Relaxed structures: Pm-3n Mo3Ga(110) on R3m BaTiO3(11-20)

2 cells of Mo3Ga(110) on 3 of BaTiO3(11-20), with [1-10] along [0001]; the film is strained by −0.5% and −0.8% in the plane and +0.6% along its normal. The learned potential PET-MAD placed the film on the substrate, for up to three pairs of terminations. DFT then relaxed up to 6 Å on each side of the interface, with the rest of the substrate held and the rest of the film rigid, and the same atoms of each slab alone.

The interface (21 Ba, 16 Ga, 48 Mo, 63 O and 21 Ti atoms), relaxed in r2SCAN+rVV10:
169
Lattice="4.0169 5.6645 0 -7.9878 5.6645 0 0 0 48" pbc="T T F"
O -2.026 4.232 7.089
O 1.975 4.232 7.089
O -2.011 9.896 7.089
Ba -4.006 5.642 8.121
Ba -0.004 5.642 8.121
Ba 3.998 5.642 8.121
O -0.041 2.667 8.264
Ti -1.997 3.031 8.344
Ti 2.004 3.031 8.344
O -4.027 8.331 8.264
O -0.026 8.331 8.264
Ti -1.982 8.695 8.344
O -6.03 6.909 9.605
O -2.029 6.909 9.605
O 1.973 6.909 9.605
O -2.031 4.158 9.756
O 1.97 4.158 9.756
O -2.016 9.822 9.756
Ba 0.005 2.823 11.119
O -4.062 5.613 11.066
O -0.061 5.613 11.066
O 3.941 5.613 11.066
Ti -5.93 5.744 11.063
Ti -1.928 5.744 11.063
Ti 2.073 5.744 11.063
Ba -3.982 8.488 11.119
Ba 0.02 8.488 11.119
O -2.033 4.17 12.519
O 1.969 4.17 12.519
O -6.026 7.002 12.484
O -2.025 7.002 12.484
O 1.977 7.002 12.484
O -2.017 9.834 12.519
O -0.06 2.771 13.915
Ti -1.955 2.886 13.915
Ti 2.047 2.886 13.915
Ba -3.989 5.661 13.915
Ba 0.013 5.661 13.915
Ba 4.014 5.661 13.915
O -4.047 8.436 13.915
O -0.045 8.436 13.915
Ti -1.939 8.551 13.915
O -2.033 4.17 15.311
O 1.969 4.17 15.311
O -6.026 7.002 15.346
O -2.025 7.002 15.346
O 1.977 7.002 15.346
O -2.017 9.834 15.311
Ba 0.005 2.829 16.742
O -4.054 5.604 16.742
O -0.053 5.604 16.742
O 3.949 5.604 16.742
Ti -5.949 5.718 16.742
Ti -1.947 5.719 16.742
Ti 2.054 5.719 16.742
Ba -3.981 8.493 16.742
Ba 0.02 8.493 16.742
O -6.026 7.002 18.137
O -2.025 7.002 18.137
O 1.977 7.002 18.137
O -2.033 4.17 18.173
O 1.969 4.17 18.173
O -2.017 9.834 18.173
O -0.06 2.771 19.569
Ti -1.955 2.886 19.569
Ti 2.047 2.886 19.569
Ba -3.989 5.661 19.569
Ba 0.013 5.661 19.569
Ba 4.014 5.661 19.569
O -4.047 8.436 19.569
O -0.045 8.436 19.569
Ti -1.939 8.551 19.569
O -2.011 4.195 21.035
O 1.979 4.23 20.964
O -1.983 9.862 20.998
O -6.005 7.028 21.054
O -1.998 7.018 21.07
O 1.976 7.035 21.063
Ba -0.024 2.782 22.341
Ti 1.962 5.639 22.349
Ba -4.012 8.455 22.303
Ti -5.996 5.661 22.386
Ti -2.004 5.667 22.37
Ba 0.008 8.455 22.388
O -3.995 11.27 22.445
O -3.976 5.613 22.462
O -0.01 5.596 22.458
O 1.977 4.1 23.669
O -1.921 9.81 23.843
O -6.001 6.954 23.901
O -1.927 6.951 23.945
O -2.058 4.177 24.009
O 1.98 7.005 24.002
Ti 1.941 2.916 25.035
O -4.08 8.3 25.104
Ti -2.291 8.418 25.065
O 0.059 2.71 25.237
Ti -1.884 2.807 25.179
Ba -7.969 5.676 25.181
Ba -4.08 5.487 25.371
Ba -0.109 5.654 25.502
O -3.64 2.652 25.876
O 2.101 4.41 26.211
O -2.138 9.576 26.562
O -1.662 3.856 27.11
Mo -3.144 2.579 27.931
Mo -2.004 7.943 27.951
Mo 2.064 4.555 28.106
Mo -6.561 5.039 28.152
Mo -0.416 3.592 28.866
Mo -2.399 5.096 28.876
Mo -4.372 6.503 28.997
Mo -6.431 7.844 28.996
Mo 0.109 6.437 29.513
Mo -0.931 0.748 29.553
Mo -4.882 3.632 29.68
Mo -3.909 9.351 29.657
Ga -2.423 2.862 30.561
Ga -2.346 7.192 30.591
Ga 1.577 4.346 30.683
Ga -6.419 5.747 30.691
Mo 0.04 2.195 31.437
Mo -0.906 5.032 31.412
Mo -3.861 5.055 31.452
Mo -4.889 7.882 31.481
Mo 1.6 6.458 32.348
Mo -0.39 7.865 32.332
Mo -2.39 9.278 32.356
Mo -4.39 10.709 32.355
Mo -1.901 3.63 33.191
Mo 1.087 3.604 33.226
Mo -5.887 6.463 33.226
Mo -2.899 6.458 33.214
Ga -0.409 1.498 34.087
Ga -4.403 4.33 34.087
Ga -0.398 5.747 34.087
Ga -4.392 8.579 34.087
Mo -2.909 2.207 34.964
Mo -6.902 5.039 34.964
Mo 2.101 5.039 34.966
Mo -1.893 7.871 34.966
Mo -0.403 3.622 35.842
Mo -2.399 5.038 35.841
Mo -4.397 6.454 35.842
Mo -6.393 7.87 35.841
Mo -0.913 0.786 36.713
Mo -4.907 3.619 36.713
Mo 0.108 6.458 36.712
Mo -3.886 9.29 36.712
Ga -2.405 2.913 37.568
Ga 1.602 4.331 37.568
Ga -6.399 5.745 37.568
Ga -2.392 7.163 37.568
Mo 0.132 2.259 38.467
Mo -0.936 4.986 38.465
Mo -3.862 5.091 38.467
Mo -4.93 7.818 38.465
Mo 1.61 6.452 39.273
Mo -0.389 7.868 39.274
Mo -2.383 9.285 39.273
Mo -4.383 10.701 39.274
Mo -1.956 3.545 40.18
Mo 1.158 3.7 40.177
Mo -5.949 6.377 40.18
Mo -2.836 6.532 40.177
Ga -0.386 1.519 40.983
Ga -4.38 4.351 40.983
Ga -0.408 5.719 40.982
Ga -4.402 8.551 40.982

The strained slab of Pm-3n Mo3Ga(110) alone (16 Ga and 48 Mo atoms), relaxed in r2SCAN+rVV10:
64
Lattice="4.0169 5.6645 0 -7.9878 5.6645 0 0 0 25.92" pbc="T T F"
Mo -2.9 2.253 6.479
Mo 2.072 4.91 6.48
Mo -6.9 5.081 6.475
Mo -1.947 7.762 6.477
Mo -0.415 3.584 7.398
Mo -2.414 5 7.401
Mo -4.41 6.416 7.398
Mo -6.406 7.839 7.399
Mo -0.938 0.734 8.026
Mo -4.931 3.565 8.017
Mo 0.103 6.437 8.018
Mo -3.89 9.267 8.021
Ga -2.435 2.856 9.06
Ga 1.6 4.315 9.063
Ga -6.427 5.688 9.057
Ga -2.393 7.145 9.061
Mo 0.072 2.161 9.88
Mo -3.92 4.993 9.882
Mo -0.906 5.009 9.88
Mo -4.9 7.841 9.882
Mo 1.592 6.418 10.777
Mo -0.406 7.833 10.775
Mo -2.402 9.25 10.777
Mo -4.398 10.666 10.775
Mo -1.906 3.6 11.641
Mo 1.073 3.571 11.643
Mo -5.9 6.432 11.641
Mo -2.921 6.402 11.642
Ga -0.422 1.461 12.515
Ga -4.416 4.293 12.515
Ga -0.411 5.709 12.514
Ga -4.405 8.542 12.514
Mo -2.921 2.169 13.392
Mo -6.915 5.001 13.392
Mo 2.088 5.001 13.394
Mo -1.906 7.834 13.394
Mo -0.416 3.584 14.27
Mo -2.412 5.001 14.269
Mo -4.41 6.417 14.27
Mo -6.406 7.833 14.269
Mo -0.926 0.749 15.141
Mo -4.92 3.581 15.141
Mo 0.095 6.421 15.14
Mo -3.899 9.253 15.14
Ga -2.418 2.875 15.995
Ga 1.589 4.293 15.995
Ga -6.412 5.707 15.995
Ga -2.405 7.126 15.995
Mo 0.119 2.222 16.894
Mo -0.949 4.948 16.893
Mo -3.875 5.054 16.894
Mo -4.943 7.781 16.893
Mo 1.597 6.415 17.701
Mo -0.402 7.831 17.701
Mo -2.396 9.247 17.701
Mo -4.396 10.663 17.701
Mo -1.968 3.507 18.608
Mo 1.145 3.663 18.605
Mo -5.962 6.339 18.608
Mo -2.849 6.495 18.605
Ga -0.399 1.481 19.411
Ga -4.392 4.313 19.411
Ga -0.421 5.681 19.409
Ga -4.415 8.513 19.409

The interface (21 Ba, 16 Ga, 48 Mo, 63 O and 21 Ti atoms), relaxed in r2SCAN+rVV10:
169
Lattice="4.0169 5.6645 0 -7.9878 5.6645 0 0 0 48" pbc="T T F"
O -2.026 4.232 6.827
O 1.975 4.232 6.827
O -2.011 9.896 6.827
Ba -4.006 5.642 7.859
Ba -0.004 5.642 7.859
Ba 3.998 5.642 7.859
O -0.041 2.667 8.002
O -4.027 8.331 8.002
O -0.026 8.331 8.002
Ti -1.997 3.031 8.082
Ti 2.004 3.031 8.082
Ti -1.982 8.695 8.082
O -6.03 6.909 9.342
O -2.029 6.909 9.342
O 1.973 6.909 9.342
O -2.031 4.158 9.493
O 1.97 4.158 9.493
O -2.016 9.822 9.493
O -4.062 5.613 10.804
O -0.061 5.613 10.804
O 3.941 5.613 10.804
Ti -5.93 5.744 10.8
Ti -1.928 5.744 10.8
Ti 2.073 5.744 10.8
Ba 0.005 2.823 10.857
Ba -3.982 8.488 10.857
Ba 0.02 8.488 10.857
O -6.026 7.002 12.221
O -2.025 7.002 12.221
O 1.977 7.002 12.221
O -2.033 4.17 12.256
O 1.969 4.17 12.256
O -2.017 9.834 12.256
O -0.06 2.771 13.652
Ti -1.955 2.886 13.652
Ti 2.047 2.886 13.652
Ba -3.989 5.661 13.652
Ba 0.013 5.661 13.652
Ba 4.014 5.661 13.652
O -4.047 8.436 13.652
O -0.045 8.436 13.652
Ti -1.939 8.551 13.652
O -2.033 4.17 15.048
O 1.969 4.17 15.048
O -2.017 9.834 15.048
O -6.026 7.002 15.083
O -2.025 7.002 15.083
O 1.977 7.002 15.083
Ba 0.005 2.829 16.479
O -4.054 5.604 16.479
O -0.053 5.604 16.479
O 3.949 5.604 16.479
Ti -5.949 5.718 16.479
Ti -1.947 5.719 16.479
Ti 2.054 5.719 16.479
Ba -3.981 8.493 16.479
Ba 0.02 8.493 16.479
O -2.033 4.17 17.91
O 1.969 4.17 17.91
O -6.026 7.002 17.875
O -2.025 7.002 17.875
O 1.977 7.002 17.875
O -2.017 9.834 17.91
O -0.06 2.771 19.306
Ti -1.955 2.886 19.306
Ti 2.047 2.886 19.306
Ba -3.989 5.661 19.306
Ba 0.013 5.661 19.306
Ba 4.014 5.661 19.306
O -4.047 8.436 19.306
O -0.045 8.436 19.306
Ti -1.939 8.551 19.306
O -2.012 4.222 20.702
O 1.982 4.193 20.716
O -2.021 7.024 20.729
O -2.011 9.847 20.748
O -6.034 7.014 20.782
O 1.978 7.043 20.799
Ti -1.933 5.662 22.026
Ba 0.021 2.805 22.117
O -4.045 5.625 22.135
O -0.043 5.634 22.129
Ti -5.992 5.698 22.142
Ba -4 8.499 22.104
Ba 0.008 8.481 22.094
O 3.953 5.618 22.187
Ti 2.012 5.705 22.166
O -2.016 4.194 23.469
O 1.913 4.179 23.543
O -1.984 7.052 23.523
O -6.036 6.989 23.626
O 1.947 6.947 23.675
O -2.028 9.893 23.691
Ti -1.954 2.949 24.803
Ba -3.919 5.694 24.808
Ti -1.905 8.352 24.82
O -0.105 2.729 24.907
Ti 2.043 2.903 24.883
O -0.042 8.441 24.933
O -4.09 8.473 24.896
Ba -3.975 11.229 25.034
Ba -0.01 5.69 25.289
O -2.016 4.187 26.198
O 1.913 4.195 26.273
O -2.186 7.189 26.312
Ga -0.233 1.993 27.508
Ga -4.576 4.693 27.598
Mo -2.038 3.907 28.146
Mo 1.672 4.111 28.201
Mo -2.575 7.077 28.196
Mo -5.954 6.726 28.289
Mo 3.703 5.562 29.232
Mo 1.712 6.934 29.17
Mo -0.297 8.329 29.244
Mo -2.332 9.698 29.28
Mo -0.785 5.5 29.774
Mo 0.233 2.787 29.941
Mo -3.724 5.554 29.931
Mo -4.814 8.332 29.852
Ga -2.273 3.434 30.854
Ga 1.702 4.808 30.882
Ga -6.264 6.26 30.88
Ga -2.29 7.59 30.906
Mo -0.805 1.297 31.71
Mo -4.791 4.112 31.72
Mo 0.224 6.917 31.706
Mo -3.777 9.765 31.718
Mo 1.697 2.685 32.599
Mo -0.291 4.107 32.609
Mo -2.286 5.511 32.605
Mo -4.281 6.939 32.609
Mo -2.796 2.686 33.469
Mo -6.79 5.518 33.469
Mo 2.211 5.518 33.47
Mo -1.783 8.35 33.47
Ga -0.298 1.977 34.348
Ga -4.292 4.81 34.348
Ga -0.287 6.226 34.347
Ga -4.281 9.058 34.347
Mo -1.793 4.102 35.225
Mo 1.208 4.102 35.227
Mo -5.787 6.934 35.225
Mo -2.786 6.934 35.227
Mo 3.718 5.526 36.086
Mo 1.724 6.94 36.088
Mo -0.276 8.359 36.086
Mo -2.269 9.773 36.088
Mo 0.198 2.677 36.986
Mo -3.796 5.509 36.986
Mo -0.792 5.512 36.953
Mo -4.786 8.344 36.953
Ga -2.29 3.399 37.814
Ga 1.726 4.829 37.797
Ga -6.284 6.231 37.814
Ga -2.268 7.661 37.797
Mo 0.256 6.988 38.723
Mo -3.738 9.82 38.723
Mo -0.814 1.247 38.857
Mo -4.808 4.08 38.857
Mo 1.746 2.71 39.487
Mo -0.28 4.141 39.484
Mo -2.248 5.542 39.487
Mo -4.274 6.973 39.484
Mo -2.771 2.719 40.365
Mo 2.12 5.382 40.394
Mo -6.764 5.552 40.365
Mo -1.874 8.215 40.394
Ga -0.263 6.25 41.269
Ga -4.257 9.082 41.269

The strained slab of Pm-3n Mo3Ga(110) alone (16 Ga and 48 Mo atoms), relaxed in r2SCAN+rVV10:
64
Lattice="4.0169 5.6645 0 -7.9878 5.6645 0 0 0 26.88" pbc="T T F"
Ga -0.307 2.068 6.531
Ga -4.301 4.9 6.531
Mo -1.886 4.073 7.351
Mo 1.189 4.179 7.379
Mo -5.88 6.905 7.351
Mo -2.804 7.011 7.379
Mo 3.701 5.647 8.288
Mo 1.742 7.034 8.286
Mo -0.292 8.479 8.288
Mo -2.252 9.866 8.286
Mo -0.816 5.585 8.914
Mo -4.81 8.417 8.914
Mo 0.222 2.815 9.068
Mo -3.772 5.647 9.068
Ga -2.293 3.5 9.97
Ga 1.693 4.891 9.959
Ga -6.287 6.333 9.97
Ga -2.3 7.723 9.959
Mo -0.819 1.346 10.838
Mo -4.813 4.178 10.838
Mo 0.192 7.005 10.806
Mo -3.802 9.837 10.806
Mo 1.687 2.767 11.697
Mo -0.308 4.181 11.697
Mo -2.307 5.599 11.697
Mo -4.302 7.013 11.697
Mo -2.818 2.759 12.565
Mo -6.812 5.591 12.565
Mo 2.189 5.591 12.566
Mo -1.805 8.423 12.566
Ga -0.319 2.051 13.444
Ga -4.313 4.883 13.444
Ga -0.309 6.299 13.443
Ga -4.303 9.132 13.443
Mo -1.815 4.175 14.321
Mo 1.186 4.175 14.322
Mo -5.809 7.007 14.321
Mo -2.808 7.007 14.322
Mo 3.696 5.599 15.182
Mo 1.703 7.014 15.184
Mo -0.298 8.432 15.182
Mo -2.291 9.846 15.184
Mo -0.813 5.585 16.049
Mo -4.807 8.418 16.049
Mo 0.176 2.75 16.081
Mo -3.818 5.582 16.081
Ga -2.312 3.473 16.91
Ga 1.704 4.902 16.893
Ga -6.306 6.305 16.91
Ga -2.289 7.735 16.893
Mo 0.234 7.061 17.819
Mo -3.76 9.893 17.819
Mo -0.836 1.321 17.953
Mo -4.83 4.153 17.953
Mo 1.724 2.783 18.583
Mo -0.302 4.214 18.579
Mo -2.27 5.615 18.583
Mo -4.296 7.047 18.579
Mo -2.792 2.793 19.461
Mo 2.098 5.456 19.49
Mo -6.786 5.625 19.461
Mo -1.896 8.288 19.49
Ga -0.285 6.323 20.365
Ga -4.279 9.155 20.365

The interface (21 Ba, 16 Ga, 48 Mo, 63 O and 21 Ti atoms), relaxed in r2SCAN+rVV10:
169
Lattice="4.0169 5.6645 0 -7.9878 5.6645 0 0 0 48" pbc="T T F"
O -2.026 4.232 7.072
O 1.975 4.232 7.072
O -2.011 9.896 7.072
Ba -4.006 5.642 8.104
Ba -0.004 5.642 8.104
Ba 3.998 5.642 8.104
O -0.041 2.667 8.247
O -4.027 8.331 8.247
O -0.026 8.331 8.247
Ti -1.997 3.031 8.327
Ti 2.004 3.031 8.327
Ti -1.982 8.695 8.327
O -6.03 6.909 9.587
O -2.029 6.909 9.587
O 1.973 6.909 9.587
O -2.031 4.158 9.738
O 1.97 4.158 9.738
O -2.016 9.822 9.738
O -4.062 5.613 11.049
O -0.061 5.613 11.049
O 3.941 5.613 11.049
Ti -5.93 5.744 11.045
Ti -1.928 5.744 11.045
Ti 2.073 5.744 11.045
Ba 0.005 2.823 11.102
Ba -3.982 8.488 11.102
Ba 0.02 8.488 11.102
O -2.033 4.17 12.502
O 1.969 4.17 12.502
O -6.026 7.002 12.466
O -2.025 7.002 12.466
O 1.977 7.002 12.466
O -2.017 9.834 12.502
O -0.06 2.771 13.898
Ti -1.955 2.886 13.898
Ti 2.047 2.886 13.898
Ba -3.989 5.661 13.898
Ba 0.013 5.661 13.898
Ba 4.014 5.661 13.898
O -4.047 8.436 13.898
O -0.045 8.436 13.898
Ti -1.939 8.551 13.898
O -2.033 4.17 15.293
O 1.969 4.17 15.293
O -6.026 7.002 15.328
O -2.025 7.002 15.328
O 1.977 7.002 15.328
O -2.017 9.834 15.293
Ba 0.005 2.829 16.724
O -4.054 5.604 16.724
O -0.053 5.604 16.724
O 3.949 5.604 16.724
Ti -5.949 5.718 16.724
Ti -1.947 5.719 16.724
Ti 2.054 5.719 16.724
Ba -3.981 8.493 16.724
Ba 0.02 8.493 16.724
O -6.026 7.002 18.12
O -2.025 7.002 18.12
O 1.977 7.002 18.12
O -2.033 4.17 18.155
O 1.969 4.17 18.155
O -2.017 9.834 18.155
O -0.06 2.771 19.551
Ti -1.955 2.886 19.551
Ti 2.047 2.886 19.551
Ba -3.989 5.661 19.551
Ba 0.013 5.661 19.551
Ba 4.014 5.661 19.551
O -4.047 8.436 19.551
O -0.045 8.436 19.551
Ti -1.939 8.551 19.551
O -2.011 9.856 20.947
O -2.018 4.167 20.999
O 1.977 4.205 20.96
O -6.028 7.019 21.037
O -2.004 7.001 21.035
O 1.976 7.005 21.04
Ti 2.042 5.636 22.338
Ba -3.971 8.441 22.328
Ba -0.016 2.771 22.353
O -4.046 5.593 22.408
O -0.046 5.58 22.439
O 3.94 5.597 22.419
Ti -5.964 5.662 22.366
Ti -1.955 5.69 22.377
Ba 0.035 8.448 22.361
O 1.972 4.091 23.703
O -1.998 9.742 23.689
O -2.055 4.161 23.948
O -6.055 6.862 23.911
O -2.028 6.901 23.873
O 1.955 6.925 23.957
Ti -5.916 8.52 25.023
Ti -1.945 2.773 25.121
O -4.059 8.313 25.11
Ti -1.935 8.534 25.055
O -0.093 2.694 25.158
O -0.063 8.321 25.193
Ba -4.01 5.571 25.268
Ba 0.003 5.582 25.326
Ba -4.001 11.237 25.363
O 1.956 4.135 26.348
O -2.052 9.82 26.333
O -2.086 3.525 27.039
Ga -1.926 1.739 28.001
Ga 1.962 3.362 28.059
Ga -5.962 4.726 28.106
Ga -2.036 6.376 28.071
Mo -3.42 3.983 28.784
Mo -0.611 4.128 28.765
Mo 0.527 1.154 28.878
Mo -4.504 6.959 28.865
Mo 1.999 5.477 29.814
Mo 0.004 6.914 29.761
Mo -1.991 8.324 29.843
Mo -3.989 9.734 29.818
Mo -1.494 2.701 30.534
Mo 1.44 2.65 30.564
Mo -2.539 5.443 30.563
Mo -5.454 5.526 30.585
Ga -0.005 0.549 31.49
Ga -3.993 3.369 31.487
Ga -0.034 4.786 31.47
Ga -4.019 7.608 31.494
Mo 2.484 4.088 32.349
Mo 1.504 6.897 32.345
Mo -1.5 6.915 32.353
Mo -2.5 9.737 32.356
Mo -0.015 2.667 33.216
Mo -2.009 4.077 33.21
Mo -4.004 5.492 33.223
Mo -6.005 6.906 33.205
Mo 0.497 5.493 34.093
Mo 3.497 5.495 34.093
Mo -3.497 8.325 34.093
Mo -0.497 8.327 34.093
Ga -2.014 1.954 34.971
Ga 1.992 3.369 34.971
Ga -6.008 4.786 34.971
Ga -2.002 6.201 34.971
Mo -0.508 4.078 35.849
Mo -4.501 6.91 35.849
Mo 0.485 1.246 35.85
Mo -3.509 4.078 35.85
Mo 1.999 5.493 36.712
Mo 0.001 6.91 36.712
Mo -1.995 8.325 36.712
Mo -3.993 9.742 36.712
Mo -1.517 2.653 37.586
Mo 1.495 2.67 37.586
Mo -5.511 5.486 37.586
Mo -2.499 5.502 37.586
Ga -0.023 0.527 38.417
Ga -4.017 3.359 38.417
Ga 0.002 4.797 38.413
Ga -3.992 7.629 38.413
Mo 2.51 4.102 39.473
Mo -1.484 6.934 39.473
Mo 1.483 6.886 39.473
Mo -2.511 9.719 39.473
Mo -0.013 2.662 40.075
Mo -2.004 4.081 40.083
Mo -4.007 5.495 40.075
Mo -5.998 6.913 40.083
Mo 0.434 5.374 40.956
Mo 3.589 5.579 40.955
Mo -3.56 8.206 40.956
Mo -0.405 8.411 40.955

The strained slab of Pm-3n Mo3Ga(110) alone (16 Ga and 48 Mo atoms), relaxed in r2SCAN+rVV10:
64
Lattice="4.0169 5.6645 0 -7.9878 5.6645 0 0 0 25.92" pbc="T T F"
Ga -1.979 1.904 6.529
Ga 1.97 3.241 6.529
Ga -5.973 4.737 6.529
Ga -2.024 6.073 6.529
Mo 0.456 1.107 7.277
Mo -3.538 3.939 7.277
Mo -0.466 4.039 7.277
Mo -4.46 6.872 7.277
Mo 2.003 5.405 8.197
Mo 0.006 6.822 8.197
Mo -1.991 8.237 8.197
Mo -3.988 9.654 8.197
Mo 1.454 2.515 9.032
Mo -1.465 2.631 9.032
Mo -2.54 5.348 9.032
Mo -5.459 5.463 9.032
Ga -0.015 0.444 9.92
Ga -4.009 3.277 9.92
Ga 0.003 4.702 9.92
Ga -3.99 7.534 9.92
Mo 2.501 3.992 10.785
Mo -1.493 6.824 10.785
Mo 1.505 6.819 10.785
Mo -2.489 9.652 10.785
Mo -0.006 2.573 11.652
Mo -2.003 3.99 11.652
Mo -4 5.406 11.652
Mo -5.997 6.822 11.652
Mo 0.502 5.405 12.533
Mo 3.503 5.407 12.534
Mo -3.492 8.237 12.533
Mo -0.491 8.239 12.534
Ga -2.009 1.866 13.411
Ga 1.997 3.281 13.412
Ga -6.003 4.698 13.411
Ga -1.997 6.113 13.412
Mo 0.49 1.158 14.291
Mo -3.504 3.99 14.291
Mo -0.502 3.99 14.289
Mo -4.496 6.822 14.289
Mo 2.004 5.405 15.153
Mo 0.006 6.822 15.153
Mo -1.99 8.237 15.153
Mo -3.988 9.654 15.153
Mo -1.512 2.565 16.027
Mo 1.5 2.582 16.026
Mo -5.506 5.398 16.027
Mo -2.494 5.414 16.026
Ga -0.018 0.439 16.858
Ga -4.012 3.271 16.858
Ga 0.007 4.709 16.854
Ga -3.987 7.541 16.854
Mo 2.515 4.014 17.914
Mo -1.479 6.846 17.914
Mo 1.488 6.798 17.913
Mo -2.506 9.63 17.913
Mo -0.008 2.574 18.516
Mo -1.999 3.993 18.523
Mo -4.002 5.407 18.516
Mo -5.993 6.825 18.523
Mo 0.439 5.286 19.396
Mo 3.594 5.491 19.395
Mo -3.555 8.118 19.396
Mo -0.4 8.323 19.395
